Relaxed surfaces of Si4O7Te (P-62c)

Miller indices refer to the conventional cell with roughly a = 14.2 Å, c = 8.4 Å. A slab's termination, or an adsorbate's site, needn't be the most stable one. Unless it was free, the lattice is the bulk crystal's, which may come from another functional.

A (10-12) slab (126 O, 72 Si and 18 Te atoms), relaxed in r2SCAN with the first 72 atoms held:
216
Lattice="14.223 0 0 0 26.0182 0 0 0 25.8473" pbc="T T F"
O 9.082 22.122 11.093
O 9.843 3.465 11.165
O 11.236 16.044 11.311
Si 10.011 20.82 11.317
O 4.802 21.565 11.282
Si 11.282 7.369 11.477
O 6.764 23.325 11.472
Te 5.235 8.585 11.635
Te 12.346 21.594 11.635
Si 8.37 23.485 11.565
O 1.97 9.334 11.744
Si 12.579 10.223 11.66
O 2.379 6.725 11.843
Si 5.857 6.194 11.866
O 11.913 8.777 11.933
Si 1.682 19.018 11.939
O 12.191 6.155 12.036
O 5.975 0.849 12.054
O 7.451 6.116 12.111
O 9.793 7.265 12.084
O 1.658 13.864 12.052
O 2.681 20.275 12.084
Si 1.682 5.305 12.178
Si 5.857 18.123 12.233
O 12.191 18.258 12.344
Si 2.899 8.165 12.359
O 7.451 18.334 12.38
O 2.379 17.688 12.538
Si 4.171 20.727 12.502
Si 11.282 16.954 12.64
O 9.491 19.993 12.604
Si 10.011 3.498 12.783
O 0.339 19.347 12.762
O 5.08 19.423 12.798
Si 12.968 19.557 12.908
O 0.339 5.546 13.031
Si 8.794 6.357 12.964
O 2.681 4.397 13.058
O 5.08 5.507 13.106
O 13.087 10.814 13.088
O 9.793 17.406 13.058
O 8.77 23.817 13.09
O 4.802 2.885 13.208
Si 8.794 18.663 13.203
O 9.491 4.938 13.299
Si 12.968 5.468 13.275
O 9.082 2.329 13.398
Si 5.467 1.44 13.482
Te 12.346 3.077 13.507
Te 5.235 16.087 13.507
Si 1.258 14.195 13.577
Si 4.171 4.293 13.665
O 13.876 14.356 13.67
Si 2.899 16.861 13.825
O 4.124 21.637 13.831
O 11.913 16.116 13.86
O 2.732 8.198 13.977
O 1.97 15.559 14.049
O 8.441 7.1 14.35
O 6.764 1.606 14.431
Si 12.579 14.803 14.524
O 12.628 19.684 14.494
Si 8.37 24.483 14.502
Te 3.753 0 14.552
O 8.86 0 14.552
Si 8.37 1.535 14.603
O 12.628 6.334 14.61
Si 12.579 11.216 14.581
O 1.749 13.009 14.552
Te 10.865 13.009 14.552
O 6.764 24.413 14.673
O 8.441 18.918 14.755
O 1.729 10.29 6.384
Te 11.522 20.119 7.246
O 3.999 1.541 7.307
Si 4.254 18.693 7.28
O 12.283 6.486 7.407
O 1.282 7.755 7.393
Te 4.578 7.207 7.615
Si 1.461 9.395 7.562
Si 2.283 6.596 7.782
O 8.899 18.143 8.101
O 5.397 19.903 8.081
Si 8.516 16.466 8.154
O 4.855 17.391 8.205
O 0.12 18.4 8.179
O 2.799 18.988 8.192
O 8.062 20.642 8.236
O 1.696 5.244 8.287
Si 12.768 18.34 8.321
O 9.191 0.078 8.369
O 4.956 3.878 8.351
O 7.126 5.504 8.417
O 9.823 5.707 8.367
O 13.401 12.291 8.414
O 3.876 14.629 8.372
Si 9.315 19.591 8.523
Si 6.504 20.875 8.533
Te 11.246 1.361 8.566
Si 4.116 2.402 8.555
Si 8.556 4.874 8.606
Si 11.489 6.15 8.661
O 0.05 3.312 8.909
Si 5.552 5.216 8.888
O 1.892 16.59 8.869
Si 1.627 18.188 8.898
O 8.532 3.356 8.991
Si 12.68 3.337 9.059
O 1.643 9.559 9.133
Si 2.576 15.156 9.091
O 12.12 17.139 9.087
O 2.688 2.97 9.232
O 9.738 15.958 9.175
O 6.175 22.26 9.204
Si 1.483 3.964 9.327
O 11.976 14.51 9.264
O 7.229 16.558 9.253
O 12.021 4.727 9.42
Si 12.638 13.008 9.542
O 1.449 14.119 9.491
Si 5.691 16.917 9.467
Si 11.228 15.833 9.708
O 6.758 25.872 9.689
Si 8.389 25.911 9.703
O 4.887 1.814 9.906
O 11.248 7.205 9.878
Si 9.497 2.418 9.988
O 9.768 19.809 10.058
Te 3.804 24.639 10.329
O 1.325 18.702 10.403
Si 5.516 0.477 10.518
O 5.512 5.385 10.486
Si 1.219 10.174 10.584
Te 10.799 11.578 10.565
O 1.642 11.718 10.644
Te 4.637 14.866 10.557
Si 5.479 22.877 10.61
O 8.886 24.63 10.588
O 8.681 1.227 10.656
O 13.866 9.978 10.721
Si 0.98 13.191 10.737
O 5.536 18.034 10.66
O 1.305 4.597 10.785
O 13.612 13.26 10.884
O 11.669 10.018 15.092
O 2.078 10.491 15.12
O 2.89 17.72 15.184
O 4.141 4.346 15.262
Si 2.848 9.079 15.372
O 13.894 11.606 15.406
Si 4.372 21.703 15.449
Si 1.266 11.81 15.553
O 9.077 23.537 15.636
O 0.622 6.59 15.749
Te 5.277 9.659 15.697
Si 5.523 24.645 15.711
O 0.793 19.66 15.762
O 5.541 20.634 15.81
O 9.773 20.956 15.822
Si 10.228 22.471 15.802
O 8.798 2.29 15.939
Si 8.956 7.147 15.915
Si 13.438 19.981 15.892
O 11.687 22.88 15.934
O 4.814 23.194 15.93
Si 13.272 6.772 16.037
O 13.118 15.343 15.966
O 10.189 8.126 16.085
Si 8.911 19.6 16.13
O 2.937 21.306 16.08
O 9.43 5.617 16.416
O 5.467 6.234 16.457
O 12.776 8.218 16.464
Si 11.419 9.167 16.498
Si 4.229 5.223 16.622
O 2.248 8.34 16.654
O 7.683 7.542 16.802
Si 3.317 17.748 16.774
O 10.009 18.54 16.822
O 12.716 18.764 16.836
Si 1.884 20.35 16.836
O 2.834 5.86 16.97
O 6.208 25.355 17.002
Si 1.572 6.882 17.077
Si 6.077 7.636 17.06
O 1.519 12.26 17.07
Te 5.692 17.433 17.134
Si 11.427 17.93 17.094
O 7.734 19.93 17.113
Te 13.557 22.116 17.144
Si 6.057 20.029 17.272
Si 10.379 4.714 17.351
O 2.682 19.064 17.432
Si 8.372 2.449 17.484
O 2.511 16.462 17.47
O 6.955 3.255 17.631
Si 12.791 15.301 17.563
O 11.214 10.073 17.736
O 11.561 16.488 17.698
O 4.53 4.14 17.823
O 0.985 21.11 17.918
O 9.539 3.477 18.024
Te 12.719 5.309 18.035
O 8.141 0.977 18.087
Si 1.384 15.604 18.105
O 14.134 16.17 18.123
Si 5.52 3.017 18.311
O 0.63 6.684 18.311
O 5.533 8.16 18.409
Si 7.104 25.666 18.424
Te 12.552 13.081 18.508
O 5.485 20.657 18.536
Si 0.971 12.621 18.57
O 1.685 14.198 18.665
Te 5.007 1.257 19.732
O 1.131 11.746 19.798

A (20-21) slab (126 O, 72 Si and 18 Te atoms), relaxed in r2SCAN with the first 89 atoms held:
216
Lattice="14.223 0 0 7.1115 20.7839 0 0 0 29.1264" pbc="T T F"
Si 12.579 14.611 11.391
Si 2.899 5.443 11.584
O 5.516 2.071 11.707
Si 12.579 9.216 11.661
Si 11.282 19.555 11.748
O 9.793 20.165 11.832
O 9.793 4.548 11.873
O 2.379 3.966 11.984
O 13.876 10.071 12.107
Si 15.481 10.255 12.091
O 13.876 15.29 12.075
Si 5.857 3.545 12.307
Si 15.481 15.33 12.256
O 1.329 1.592 12.359
O 12.191 3.61 12.469
O 16.193 8.867 12.484
O 7.451 3.621 12.552
Si 17.122 20.156 12.773
O 2.732 6.395 12.893
O 11.913 8.518 12.957
O 15.881 16.684 13.033
Te 19.458 19.339 12.955
Si 1.682 2.994 13.071
Si 8.794 4.306 13.114
Te 10.865 14.042 13.093
O 15.972 14.042 13.093
Te 5.235 8.745 13.23
O 15.881 11.4 13.152
O 11.913 19.565 13.228
O 9.843 0.905 13.293
Si 2.899 7.928 13.412
O 14.562 3.679 13.633
O 5.08 3.69 13.717
O 16.193 19.217 13.702
O 8.441 5.708 13.826
Si 12.968 3.755 13.878
Si 15.481 12.754 13.929
O 13.876 12.794 14.11
Si 15.481 17.828 14.095
O 13.876 18.013 14.079
O 9.491 3.334 14.201
O 2.681 2.752 14.313
O 9.793 7.919 14.353
Si 11.282 8.529 14.437
O 12.628 5.229 14.478
Si 12.579 18.868 14.524
Si 10.011 1.857 14.601
Si 12.579 13.473 14.794
Si 4.171 3.014 14.87
O 16.602 7.985 14.941
Si 8.794 6.805 14.953
O 11.236 10.036 15.007
O 4.802 1.598 15.301
Te 12.346 1.926 15.435
O 7.451 7.546 15.44
O 12.191 7.629 15.426
Si 5.857 7.802 15.44
O 16.193 12.792 15.372
O 13.087 20.051 15.518
O 13.087 14.775 15.628
Te 10.865 17.413 15.573
O 15.972 17.413 15.573
Si 12.968 6.24 15.706
O 5.08 6.413 15.721
O 14.562 6.496 15.706
Te 5.235 12.116 15.711
O 9.082 1.25 15.774
O 11.913 12.444 15.845
O 4.124 4.006 16.139
O 9.491 6.057 16.205
Si 15.905 7.237 16.193
Si 11.282 11.028 16.276
Si 5.467 0.569 16.352
Si 17.122 12.185 16.545
Si 12.579 15.958 16.622
Si 4.171 5.513 16.709
O 5.516 8.813 16.668
O 2.681 6.123 16.793
O 9.793 11.29 16.833
O 16.602 10.708 16.945
O 6.764 1.248 17.036
O 13.876 16.813 17.067
Si 15.481 16.997 17.051
Si 8.37 1.288 17.217
O 15.552 8.334 17.32
Si 5.857 10.287 17.268
O 12.191 10.352 17.429
O 16.193 15.609 17.444
O 7.451 10.363 17.513
O 14.255 3.439 6.371
O 15.767 18.437 6.435
Si 16.304 8.442 7.203
Si 1.132 3.22 7.381
Si 10.392 18.715 7.445
O 2.002 1.886 7.566
O 8.733 18 7.825
Si 15.682 18.417 7.938
O 16.01 7.01 7.968
O 11.812 12.939 8.131
Te 5.294 1.828 8.195
Te 11.223 8.212 8.328
O 15.734 9.571 8.272
O 9.976 20.163 8.331
O 1.593 4.363 8.434
Si 2.977 0.965 8.523
O 16.576 12.106 8.505
O 16.958 14.692 8.509
O 11.217 17.772 8.67
O 12.58 0.869 8.928
O 15.74 17.09 8.862
O 15.526 19.689 8.898
Si 15.467 5.867 8.967
O 14.061 11.503 8.952
Si 17.588 13.268 8.951
Si 8.262 17.173 9.048
O 13.86 6.031 9.133
Si 15.565 10.954 9.078
Si 12.746 12.418 9.209
O 6.732 16.86 9.308
O 9.889 1.059 9.421
Si 16.824 16.034 9.434
O 18.245 16.84 9.374
Si 11.372 1.557 9.834
O 19.677 19.083 9.762
Si 12.641 6.78 9.878
Si 8.793 0.018 10.006
O 2.478 1.316 10.041
Si 10.981 17.006 10.05
Si 19.587 17.471 10.033
O 11.304 3.151 10.083
Te 11.008 10.388 10.12
Te 5.331 13.033 10.117
O 9.337 16.578 10.057
Si 20.105 20.612 10.187
O 16.176 6.042 10.411
O 11.853 15.674 10.373
O 7.481 0.819 10.48
Si 5.873 1.052 10.473
O 15.96 10.712 10.624
O 13.079 13.293 10.567
O 7.443 20.65 10.612
Te 5.227 5.355 10.729
O 11.837 5.651 10.714
O 16.282 15.448 10.843
O 12.229 20.434 10.783
O 13.205 7.936 10.857
Si 1.705 0.521 11.209
O 11.939 0.719 11.152
Si 11.277 4.248 11.286
O 11.202 18.015 11.292
O 16.543 20.025 11.268
Te 19.537 16.685 12.387
O 8.856 2.704 17.772
Si 9.981 6.072 17.781
O 17.013 13.219 17.839
O 11.703 15.334 17.818
O 15.815 18.295 17.882
Te 12.368 5.417 17.952
Si 15.951 9.703 18.087
Si 8.814 11.096 18.102
Te 4.008 0.06 18.322
O 8.865 0.062 18.27
O 6.857 4.368 18.337
O 4.594 5.482 18.263
O 9.583 7.505 18.426
O 4.987 10.585 18.557
Si 16.541 14.593 18.609
O 14.548 10.262 18.712
Si 8.28 3.757 18.817
O 9.307 4.991 18.833
Si 12.928 10.474 18.881
O 8.814 12.448 19.028
Si 15.74 19.375 19.038
Si 5.93 5.435 19.143
O 9.516 10.041 19.064
Te 5.491 13.733 19.091
O 6.561 6.914 19.218
O 17.049 9.426 19.282
O 12.72 12.004 19.42
Si 11.265 15.498 19.359
O 15.284 14.103 19.505
O 9.813 14.83 19.614
O 17.31 15.715 19.574
O 14.243 19.521 19.647
Si 9.556 8.567 19.667
O 11.332 17.057 19.811
Si 4.281 9.947 19.851
Si 12.907 20.326 20.04
O 7.925 2.846 20.14
O 12.4 14.684 20.162
O 16.647 18.514 20.178
Si 9.386 13.382 20.262
O 5.378 8.911 20.433
O 8.175 8.413 20.543
Si 10.763 18.384 20.514
Si 6.623 7.844 20.582
Te 11.957 8.781 20.593
Si 12.456 13.116 20.576
Si 6.406 2.528 20.697
Si 17.04 16.901 20.675
O 6.271 0.905 20.823
O 4.033 11.13 20.928
O 9.324 18.65 20.892
O 10.819 12.85 20.957
O 12.014 19.324 20.967
Si 18.366 12.752 21.05
Si 15.332 13.99 21.145
O 8.108 13.628 21.282
Si 6.514 14.13 21.278
O 16.822 13.237 21.43
O 13.881 13.152 21.474
Te 5.755 4.935 21.62
Te 19.443 17.254 21.74
O 6.318 6.97 21.88
O 6.395 15.642 21.856
O 5.364 13.196 22.085

A (10-11) slab (84 O, 48 Si and 12 Te atoms), relaxed in r2SCAN with the first 55 atoms held:
144
Lattice="14.223 0 0 7.1115 14.8924 0 0 0 28.1336" pbc="T T F"
Te 10.865 12.54 11.443
O 15.972 12.54 11.443
Si 8.794 5.705 11.682
Si 12.579 10.819 11.947
O 5.08 4.924 12.045
O 14.562 4.942 11.962
Si 12.968 4.931 12.219
O 16.955 7.749 12.169
O 5.975 0.154 12.27
Si 10.011 2.901 12.268
O 2.681 3.841 12.294
O 9.491 4.426 12.383
O 16.193 10.216 12.606
O 13.876 11.476 12.652
Si 15.481 11.656 12.698
O 4.802 2.424 12.841
O 8.441 6.79 12.82
Si 4.171 3.903 12.907
O 11.913 9.729 12.937
Te 12.346 2.688 13.078
O 9.082 1.938 13.172
Si 17.122 9.021 13.169
O 12.628 6.121 13.275
Te 5.235 9.852 13.27
Si 5.467 1.103 13.49
O 9.793 8.699 14.053
O 15.881 12.382 14.081
Si 8.794 7.449 14.248
Si 11.282 9.246 14.336
O 6.764 1.516 14.361
O 4.124 4.415 14.434
Si 8.37 1.493 14.545
O 16.602 8.566 14.63
Si 12.968 6.665 14.77
O 5.08 6.824 14.841
Te 3.753 0 14.904
O 8.86 0 14.904
O 14.562 6.907 14.855
O 7.451 7.985 14.954
O 12.191 8.068 14.968
Si 5.857 8.227 15.039
O 9.491 6.327 15.179
Si 15.481 13.4 15.264
O 11.236 10.477 15.375
O 13.876 13.377 15.448
Si 4.171 5.646 15.473
Si 15.905 7.443 15.561
O 8.77 2.511 15.728
O 16.904 6.193 15.756
Si 12.579 13.79 16.319
Te 12.346 5.041 16.539
O 5.516 8.772 16.534
Si 10.011 5.872 16.64
O 16.193 12.955 16.637
Te 19.458 12.204 16.731
O 15.14 12.252 6.16
Si 10.94 5.025 6.982
O 12.285 3.854 7.348
O 9.275 4.195 7.388
O 6.54 3.616 7.547
Si 14.918 11.591 7.511
Te 12.399 10.826 7.648
O 14.855 2.897 7.735
Si 8.082 3.297 7.81
O 15.77 10.086 7.783
Si 13.259 2.761 7.892
O 11.019 13.992 7.852
O 5.039 1.618 8.012
O 3.463 3.67 8.087
Si 5.053 3.165 8.326
O 8.499 1.929 8.533
O 11.087 5.74 8.469
Si 3.965 0.439 8.576
Si 2.1 2.836 8.608
Te 12.091 0.726 8.69
O 2.523 1.314 8.717
Si 15.507 8.943 8.787
O 15.511 12.321 8.881
O 14.136 8.232 9.039
Si 12.718 9.109 9.384
Si 9.663 1.284 9.53
O 16.691 8.371 9.631
Te 5.376 7.288 9.712
O 5.458 3.777 9.782
O 11.717 7.905 9.808
Si 11.237 6.36 9.929
O 16.33 14.685 9.929
O 15.742 3.481 9.986
Si 15.402 13.321 10.117
O 4.519 0.469 10.152
O 13.868 13.771 10.243
O 16.587 5.833 10.516
O 9.773 6.391 10.622
O 9.807 2.356 10.728
Si 5.891 5.069 10.667
Si 17.32 7.25 10.666
O 13.182 9.908 10.733
O 12.219 5.405 10.838
O 7.494 5.098 10.904
Si 12.513 14.298 10.952
Si 15.93 4.515 11.206
O 4.808 5.128 16.863
Si 11.316 10.991 16.905
O 15.579 8.135 16.972
O 11.984 12.434 16.953
Si 8.413 3.196 17.14
O 6.817 3.434 17.062
O 9.127 4.667 17.216
O 13.127 14.796 17.441
O 9.83 11.072 17.478
O 9.736 7.187 17.609
Si 5.896 9.899 17.614
O 7.492 9.905 17.588
Si 16.991 12.014 17.645
O 16.419 10.534 17.7
O 12.261 9.962 17.779
Si 5.583 4.089 17.87
Si 15.96 9.052 18.248
O 8.95 2.274 18.304
Si 8.652 10.647 18.495
O 6.402 5.126 18.919
O 14.523 9.26 19.018
O 5.084 9.831 18.964
Si 5.834 0.266 19.058
Te 4.276 2.414 19.062
Si 9.484 7.767 19.105
O 17.129 8.428 19.127
Si 12.925 9.338 19.092
O 17.03 12.791 19.056
O 9.278 9.341 19.296
O 7.994 11.838 19.283
Te 20.443 13.191 19.264
Si 17.933 14.127 19.391
O 7.335 0.653 19.526
Si 6.606 6.571 19.459
O 8.115 7.026 19.676
O 9.944 0.45 19.816
Si 8.638 1.598 19.793
O 5.39 7.468 19.771
O 12.059 14.187 19.857
Si 4.256 8.845 20.133
Te 11.716 7.384 20.291
O 12.237 9.528 20.521
O 8.676 2.58 20.973

A (20-21) slab (126 O, 72 Si and 18 Te atoms), relaxed in r2SCAN with the first 92 atoms held:
216
Lattice="14.223 0 0 7.1115 20.7839 0 0 0 29.3128" pbc="T T F"
O 11.236 18.048 11.608
Si 1.682 0.495 11.662
Si 11.282 4.286 11.744
O 16.602 20.099 11.673
Si 12.579 14.611 11.821
Si 2.899 5.443 12.013
O 5.516 2.071 12.136
Si 12.579 9.216 12.091
Si 11.282 19.555 12.177
O 9.793 4.548 12.302
O 9.793 20.165 12.262
O 2.379 3.966 12.414
O 13.876 10.071 12.536
Si 15.481 10.255 12.52
O 13.876 15.29 12.504
Si 5.857 3.545 12.736
Si 15.481 15.33 12.685
O 1.329 1.592 12.788
O 12.191 3.61 12.898
O 16.193 8.867 12.913
O 7.451 3.621 12.981
Si 17.122 20.156 13.202
O 2.732 6.395 13.322
O 11.913 8.518 13.386
Te 19.458 19.339 13.384
Si 1.682 2.994 13.5
Si 8.794 4.306 13.544
Te 10.865 14.042 13.522
O 15.972 14.042 13.522
O 15.881 16.684 13.462
O 15.881 11.4 13.581
O 9.843 0.905 13.722
Te 5.235 8.745 13.66
O 11.913 19.565 13.657
Si 2.899 7.928 13.841
O 5.08 3.69 14.146
O 14.562 3.679 14.063
O 16.193 19.217 14.131
Si 12.968 3.755 14.307
O 8.441 5.708 14.255
Si 15.481 12.754 14.358
O 13.876 12.794 14.539
Si 15.481 17.828 14.524
O 13.876 18.013 14.508
O 9.491 3.334 14.63
O 2.681 2.752 14.742
O 9.793 7.919 14.782
O 12.628 5.229 14.907
Si 11.282 8.529 14.867
Si 10.011 1.857 15.03
Si 12.579 18.868 14.953
Si 12.579 13.473 15.223
Si 4.171 3.014 15.299
Si 8.794 6.805 15.382
O 16.602 7.985 15.37
O 11.236 10.036 15.436
O 4.802 1.598 15.73
O 16.193 12.792 15.801
Te 12.346 1.926 15.865
O 7.451 7.546 15.869
O 12.191 7.629 15.855
Si 5.857 7.802 15.869
O 13.087 20.051 15.947
Te 10.865 17.413 16.002
O 15.972 17.413 16.002
Si 12.968 6.24 16.136
O 5.08 6.413 16.15
O 14.562 6.496 16.135
Te 5.235 12.116 16.14
O 13.087 14.775 16.057
O 9.082 1.25 16.203
O 11.913 12.444 16.275
O 4.124 4.006 16.568
O 9.491 6.057 16.634
Si 15.905 7.237 16.622
Si 11.282 11.028 16.705
Si 5.467 0.569 16.781
Si 17.122 12.185 16.974
Si 4.171 5.513 17.138
O 5.516 8.813 17.097
Si 12.579 15.958 17.051
O 2.681 6.123 17.222
O 9.793 11.29 17.263
O 16.602 10.708 17.374
O 6.764 1.248 17.465
O 13.876 16.813 17.496
Si 15.481 16.997 17.48
Si 8.37 1.288 17.646
O 15.552 8.334 17.749
Si 5.857 10.287 17.697
O 12.191 10.352 17.858
O 16.193 15.609 17.873
O 15.309 8.604 6.35
Si 12.578 2.424 7.047
O 16.71 18.462 7.303
O 13.855 3.367 7.722
Si 15.631 8.895 7.794
O 14.088 17.717 7.953
O 2.094 2.355 8.093
Si 15.361 3.561 8.11
O 12.47 12.734 8.297
O 11.865 1.916 8.407
Si 15.665 18.261 8.389
O 9.565 20.404 8.356
O 15.863 5.014 8.46
O 15.84 10.307 8.494
O 8.258 14.871 8.513
Te 5.241 1.798 8.646
Si 13.238 16.604 8.65
Si 2.837 0.997 8.898
O 15.893 7.714 8.878
O 13.665 15.113 8.886
Te 10.841 8.02 9.008
O 11.813 17.175 9.104
Si 13.481 13.394 9.235
Te 6.743 13.535 9.221
O 17.411 14.627 9.174
O 15.011 12.725 9.346
O 6.885 17.148 9.307
Si 15.424 6.281 9.445
O 15.359 19.545 9.416
O 13.819 6.169 9.498
O 17.556 12.044 9.451
O 15.865 16.973 9.461
Si 16.003 11.496 9.598
Si 7.991 15.975 9.644
O 9.776 1.014 9.724
Si 18.367 13.424 9.68
Si 11.187 1.757 9.873
O 18.404 16.82 9.932
Si 17.002 15.996 9.977
O 19.646 19.132 10.116
O 9.347 16.69 10.216
Si 19.814 17.513 10.199
Si 12.581 6.83 10.336
Te 11.391 10.444 10.271
O 2.331 1.332 10.446
Si 15.836 20.727 10.37
O 11.125 3.223 10.527
Si 10.924 16.929 10.478
O 7.059 14.995 10.659
O 12.188 0.877 10.818
O 7.474 0.8 10.931
Si 5.871 1.049 10.902
O 16.139 6.035 10.853
O 13.106 13.447 10.858
O 15.913 10.776 11.046
O 11.634 15.591 10.986
Te 5.211 5.35 11.135
Si 20.093 20.311 11.103
O 11.94 5.627 11.193
O 12.22 20.44 11.222
O 7.438 20.519 11.207
O 13.241 7.924 11.311
O 16.423 15.38 11.369
Te 5.973 16.763 12.574
O 7.414 10.548 18.084
Si 10.007 6.066 18.183
O 16.796 13.074 18.292
O 11.718 15.334 18.266
O 8.838 2.585 18.428
Te 12.4 5.395 18.364
O 15.945 20.715 18.419
Si 15.964 9.695 18.506
O 15.923 18.101 18.549
Te 10.892 20.661 18.461
Si 8.859 11.124 18.56
O 4.656 5.464 18.667
O 9.699 7.565 18.764
O 6.919 4.252 18.963
O 4.965 10.667 18.956
Si 16.514 14.489 18.987
O 9.323 5.024 19.153
O 6.659 6.998 19.226
O 14.573 10.246 19.151
Si 12.947 10.435 19.292
Si 15.48 19.468 19.302
O 8.88 12.49 19.43
Si 8.392 3.715 19.543
Si 6.045 5.472 19.489
O 9.531 10.062 19.535
O 13.919 19.392 19.628
O 17.08 9.406 19.692
O 12.734 11.983 19.748
Si 11.331 15.453 19.838
Te 18.844 14.712 19.945
Si 9.616 8.548 20.045
Si 4.316 9.922 20.221
O 15.459 14.325 20.185
O 9.881 14.775 20.161
O 11.377 16.984 20.322
Si 12.693 20.311 20.262
O 12.476 14.578 20.579
O 5.921 0.974 20.666
Si 6.672 7.74 20.692
O 5.451 8.877 20.745
Si 9.485 13.291 20.718
O 16.353 19.45 20.697
O 8.203 8.329 20.884
O 8.466 3.325 21.041
Te 11.999 8.761 21.014
Si 12.496 13.008 20.972
O 4.106 11.134 21.285
O 11.957 19.282 21.32
O 10.894 12.724 21.397
Si 18.32 12.711 21.632
Si 11.295 17.865 21.742
O 8.2 13.324 21.756
Si 15.303 13.864 21.806
O 13.897 12.916 21.863
Te 18.338 16.688 21.918
Te 6.041 5.716 21.992
Si 17.148 18.931 21.973
O 16.793 13.052 22.085
O 5.497 13.004 22.436
Si 7.104 13.125 22.994

A (11-21) slab (84 O, 48 Si and 12 Te atoms), relaxed in r2SCAN with the first 63 atoms held:
144
Lattice="16.5032 0 0 -1.8836 16.3954 0 0 0 27.2757" pbc="T T F"
Si -0.686 15.579 11.345
O 11.944 1.455 11.464
O 6.247 2.251 11.463
Si 7.853 2.27 11.556
O -0.503 7.97 11.638
Si 2.933 11.985 11.668
Si 4.768 2.782 11.837
O 1.873 6.854 11.909
O 14.499 1.623 12.015
Si 16.105 1.712 12.046
Te 13.609 10.378 12.016
Te 8.757 14.704 12.016
O 0.188 0.211 12.07
Si 6.465 15.647 12.134
O 8.383 0.867 12.158
O 1.62 12.693 12.289
Si 12.121 4.897 12.369
O 8.336 3.464 12.525
Si 2.778 5.681 12.55
O 0.307 14.98 12.461
Si 13.02 1.925 12.59
O 12.833 3.515 12.81
O 10.562 4.867 12.78
Si 15.365 8.835 12.846
O 3.63 11.049 12.78
O 1.846 4.413 12.922
O 12.867 6.122 13.105
Si 0.985 13.78 13.302
O 0.084 2.519 13.355
O 4.582 2.795 13.442
O 5.769 15.095 13.482
Si 9.427 4.035 13.565
Te 6.634 7.44 13.597
O 0.082 9.617 13.586
O 3.416 6.246 13.935
O 14.687 7.845 13.928
Si 1.175 3.477 14.055
O 3.646 8.844 14.173
O 2.205 14.413 14.173
O 10.098 2.79 14.347
Si 3.482 10.442 14.266
Si 13.694 6.662 14.378
Si 4.342 7.435 14.547
O 8.719 5.023 14.619
O 3.964 0.574 14.725
Te 12.763 0.69 14.726
Te -0.772 12.759 14.726
Si 3.869 2.18 14.756
O 2.311 2.591 14.779
Si 0.426 10.589 14.844
O 2.027 10.808 14.868
O 14.548 5.438 14.999
Si 5.605 14.981 15.079
O 0.467 4.395 15.171
O 4.613 11.057 15.234
Si 7.449 5.789 15.259
Si 2.549 15.535 15.3
O 12.685 7.248 15.49
O 5.753 13.429 15.49
O 4.15 15.531 15.52
Si 11.029 2.258 15.556
O 6.297 4.719 15.631
O 6.736 15.862 15.814
Si 14.22 16.164 7.278
Si 10.85 4.336 7.51
O 12.424 15.916 7.545
O 1.548 10.449 7.956
Te 2.703 2.298 8.078
O 14.678 14.732 8.132
O 11.958 5.355 8.228
O -0.145 3.799 8.617
O 16.075 0.974 8.652
O 10.556 3.245 8.707
Te 12.731 8.42 8.654
Si 9.433 2.014 8.891
Si 11.934 15.409 8.931
O 14.405 9.447 8.952
Si 0.413 2.256 9.111
O 14.361 12.205 9.243
Si -0.571 5.147 9.297
O 14.403 5.428 9.331
Si 12.831 5.967 9.442
Si 14.265 13.811 9.378
Si 1.398 10.28 9.469
O 10.253 0.739 9.573
O 12.639 14.188 9.647
O 10.74 16.047 9.7
Si 3.457 0.742 9.937
O 0.401 6.217 9.87
Si 14.846 10.748 9.859
O 1.504 8.678 10.021
O 8.436 2.544 10.082
O -0.089 10.739 10.121
O 0.204 16.311 10.217
O 2.485 11.085 10.437
Si 11.357 0.213 10.602
Si 3.939 14.716 10.634
O 0.187 2.477 10.725
O -1.488 14.333 10.712
Te 4.434 5.015 10.824
O 12.292 5.271 10.799
Si 0.851 7.53 10.865
O 5.454 15.25 10.898
O 3.941 13.197 11.207
O 3.753 1.624 11.276
Si 15.87 5.212 16.005
O 4.524 2.869 16.065
O 4.317 7.219 16.105
O -0.276 9.925 16.101
O 11.69 3.62 16.279
Si 5.055 12.175 16.318
O 10.19 1.477 16.632
O 8.097 6.541 16.576
O 0.146 6.453 16.685
Si 5.46 3.973 16.824
Si 12.107 7.412 16.999
O 10.48 7.67 16.957
Si 12.765 4.424 17.106
O 3.666 12.693 17.068
Si 9.172 0.24 17.176
Si 8.867 7.826 17.217
O 5.95 11.381 17.405
Te 1.863 13.187 17.476
O 7.864 1.151 17.625
O 4.668 5.134 17.631
O 12.269 5.845 17.567
Si 4.173 6.687 17.617
Te 14.921 3.571 17.739
Si 0.131 9.986 17.681
O 12.93 8.483 17.813
O 1.132 8.701 17.814
Te 6.312 9.336 17.85
O 6.396 3.195 17.856
O 0.985 11.369 17.91
O 2.582 6.571 17.969
Si 1.055 7.094 17.96
O 7.967 15.729 18.223
O 5.037 7.752 18.483
O 15.27 9.753 18.482
Si 6.907 1.857 18.714
O 14.768 7.151 18.879
Si 14.099 8.685 19.041
Te -0.22 6.576 20.021
O 13.512 9.062 20.413
